Relaxed point defects in InS (I4/mmm)

Each is one defect in a periodic cell, named by the atoms that it adds and removes. Nearby atoms may have rearranged, and its site needn't be the most stable one. Unless it was free, the lattice is the bulk crystal's, which may come from another functional.

One interstitial Fe atom (FeIn24S24, charge +3, atomic moments summing to 3 μB), relaxed in HSE06:
49
Lattice="7.9621 -7.9621 0 0 0 -11.2717 9.9527 1.9905 -5.6359" pbc="T T T"
In 9.95 1.662 -15.576
In 14.04 -2.36 -15.549
S 11.892 -0.067 -15.16
S 13.991 -5.961 -13.07
S 17.844 -5.966 -13.067
S 9.965 -5.929 -13.085
S 9.983 -1.954 -12.904
S 5.981 -1.944 -12.935
In 7.971 -3.613 -12.68
In 4.014 0.409 -12.669
In 11.956 -3.646 -12.565
In 7.961 0.313 -12.594
In 7.967 -4.285 -9.951
In 3.971 -0.326 -9.981
In 11.92 -4.378 -9.878
In 15.897 -4.328 -9.92
In 7.957 -0.359 -9.867
In 11.902 -0.329 -9.946
S 5.945 -2.016 -9.644
S 9.946 -2.029 -9.613
S 6.047 -5.968 -9.481
S 9.903 -5.969 -9.475
S 13.928 -6.004 -9.462
S 13.918 -1.997 -9.508
S 9.91 1.934 -9.485
S 4.039 -3.906 -7.386
S 11.914 -3.932 -7.356
S 3.906 0.016 -7.45
S 7.971 -3.884 -7.31
S 7.91 -0.109 -7.279
In 5.671 -1.771 -7.188
In 10.258 -1.808 -7.16
In 14.082 -5.661 -6.981
In 5.981 -5.633 -6.971
In 9.962 -5.612 -6.98
In 1.89 -1.61 -6.998
Fe 7.965 -1.983 -5.64
In 9.813 -6.276 -4.293
In 13.929 -6.322 -4.293
In 5.673 -2.162 -4.117
In 10.256 -2.202 -4.086
S 8.02 -3.859 -3.996
S 7.96 -0.087 -3.967
S 4.015 -0.039 -3.919
S 12.025 -3.987 -3.826
S 6.018 -5.906 -1.79
S 2.015 -1.972 -1.766
In 7.996 -7.606 -1.357
In 4.028 -3.645 -1.328

One interstitial Fe atom (FeIn24S24, charge +2, atomic moments summing to 3.8 μB), relaxed in HSE06:
49
Lattice="7.9621 -7.9621 0 0 0 -11.2717 9.9527 1.9905 -5.6359" pbc="T T T"
In 14.041 -2.366 -15.553
In 9.939 1.66 -15.569
S 11.92 -0.03 -15.149
S 13.992 -5.97 -13.064
S 17.839 -5.965 -13.056
S 9.947 -5.928 -13.06
S 9.992 -1.962 -12.973
S 5.975 -1.95 -12.993
In 7.972 -3.609 -12.705
In 3.996 0.412 -12.663
In 11.938 -3.657 -12.567
In 7.951 0.302 -12.589
In 7.977 -4.273 -9.958
In 3.989 -0.314 -9.98
In 11.937 -4.382 -9.885
In 15.911 -4.283 -9.915
In 11.882 -0.318 -9.942
In 7.957 -0.362 -9.842
S 5.937 -2.007 -9.576
S 9.954 -2.022 -9.553
S 6.051 -5.968 -9.492
S 9.901 -5.961 -9.482
S 13.946 -6.005 -9.486
S 13.879 -2.028 -9.494
S 9.919 1.951 -9.5
S 3.885 0.043 -7.458
S 11.953 -3.962 -7.376
S 4.011 -3.942 -7.397
S 7.962 -3.896 -7.334
S 7.931 -0.076 -7.284
In 5.612 -1.771 -7.104
In 10.33 -1.807 -7.084
In 14.098 -5.72 -6.991
In 5.992 -5.631 -6.979
In 9.965 -5.598 -6.982
In 1.889 -1.604 -6.995
Fe 7.965 -1.983 -5.64
In 13.927 -6.337 -4.291
In 9.794 -6.215 -4.283
In 5.6 -2.162 -4.19
In 10.316 -2.203 -4.174
S 7.998 -3.893 -3.991
S 7.969 -0.075 -3.942
S 3.975 -0.009 -3.899
S 12.047 -4.015 -3.818
S 6.011 -5.923 -1.776
S 2.054 -1.942 -1.781
In 7.983 -7.652 -1.362
In 4.049 -3.655 -1.333

One interstitial Fe atom (FeIn24S24, charge +1, atomic moments summing to 2.9 μB), relaxed in HSE06:
49
Lattice="7.9621 -7.9621 0 0 0 -11.2717 9.9527 1.9905 -5.6359" pbc="T T T"
In 9.925 1.646 -15.567
In 14.02 -2.358 -15.55
S 11.914 -0.034 -15.148
S 17.865 -5.952 -13.052
S 9.956 -5.951 -13.033
S 13.97 -5.953 -13.049
S 5.979 -1.963 -12.977
S 9.987 -1.966 -12.969
In 7.977 -3.636 -12.685
In 4.005 0.394 -12.655
In 11.962 -3.645 -12.576
In 7.955 0.317 -12.597
In 3.967 -0.326 -9.971
In 11.927 -4.363 -9.893
In 7.972 -4.288 -9.95
In 15.922 -4.265 -9.907
In 7.952 -0.335 -9.861
In 11.898 -0.321 -9.938
S 5.942 -2.003 -9.581
S 9.95 -2.009 -9.569
S 6.025 -5.982 -9.496
S 9.923 -5.978 -9.498
S 13.937 -5.982 -9.513
S 13.904 -2.01 -9.497
S 9.936 1.972 -9.515
S 3.902 0.038 -7.454
S 11.951 -3.957 -7.389
S 4.019 -3.936 -7.398
S 7.979 -3.923 -7.371
S 7.921 -0.007 -7.342
In 10.259 -1.813 -7.081
In 5.7 -1.724 -7.095
In 14.09 -5.751 -7.002
In 6.006 -5.617 -6.98
In 9.968 -5.604 -6.988
In 1.911 -1.612 -6.997
Fe 7.964 -1.984 -5.639
In 13.924 -6.331 -4.286
In 9.802 -6.185 -4.271
In 5.671 -2.157 -4.194
In 10.229 -2.249 -4.183
S 8.007 -3.962 -3.932
S 3.979 -0.014 -3.886
S 7.95 -0.049 -3.906
S 12.03 -4.01 -3.823
S 5.992 -5.945 -1.759
S 2.029 -1.961 -1.778
In 7.971 -7.669 -1.368
In 4.033 -3.652 -1.337

One interstitial Fe atom (FeIn24S24, atomic moments summing to 2.1 μB), relaxed in HSE06:
49
Lattice="7.9621 -7.9621 0 0 0 -11.2717 9.9527 1.9905 -5.6359" pbc="T T T"
In 13.951 -2.299 -15.567
In 10.078 1.743 -15.565
S 15.898 -3.999 -15.152
S 11.963 -0.031 -15.146
S 10.018 -5.965 -13.027
S 13.911 -5.9 -13.015
S 6.07 -1.955 -12.982
S 9.899 -1.943 -12.973
In 11.897 -3.636 -12.63
In 4.006 0.361 -12.619
In 7.966 0.374 -12.61
In 7.986 -3.678 -12.542
In 7.967 -4.393 -9.888
In 11.948 -4.292 -9.924
In 15.955 -4.321 -9.904
In 3.988 -0.34 -9.921
In 7.993 -0.313 -9.912
In 11.994 -0.316 -9.932
S 6.034 -1.985 -9.6
S 9.953 -1.959 -9.601
S 10.017 -6.02 -9.519
S 13.888 -5.924 -9.546
S 7.991 -7.921 -7.397
S 7.984 -4.031 -7.402
S 15.911 -3.986 -7.38
S 4.037 -3.929 -7.399
S 11.897 -3.89 -7.412
S 3.995 0.001 -7.391
S 7.957 0.314 -7.441
In 5.802 -1.828 -7.099
In 10.19 -1.836 -7.1
In 5.989 -5.685 -6.992
In 9.973 -5.665 -6.989
In 14.02 -5.721 -7.013
In 1.978 -1.633 -7.003
Fe 8 -1.138 -5.702
In 9.991 -6.349 -4.274
In 13.841 -6.193 -4.271
In 6.123 -2.398 -4.208
In 9.829 -2.393 -4.195
S 4.065 -3.956 -3.891
S 11.93 -3.912 -3.881
S 0.061 -0.013 -3.91
S 4.034 -0.043 -3.86
S 7.972 0.235 -3.92
S 7.983 -4.228 -3.731
S 2.045 -2 -1.774
In 7.957 -7.666 -1.389
In 4.077 -3.621 -1.371
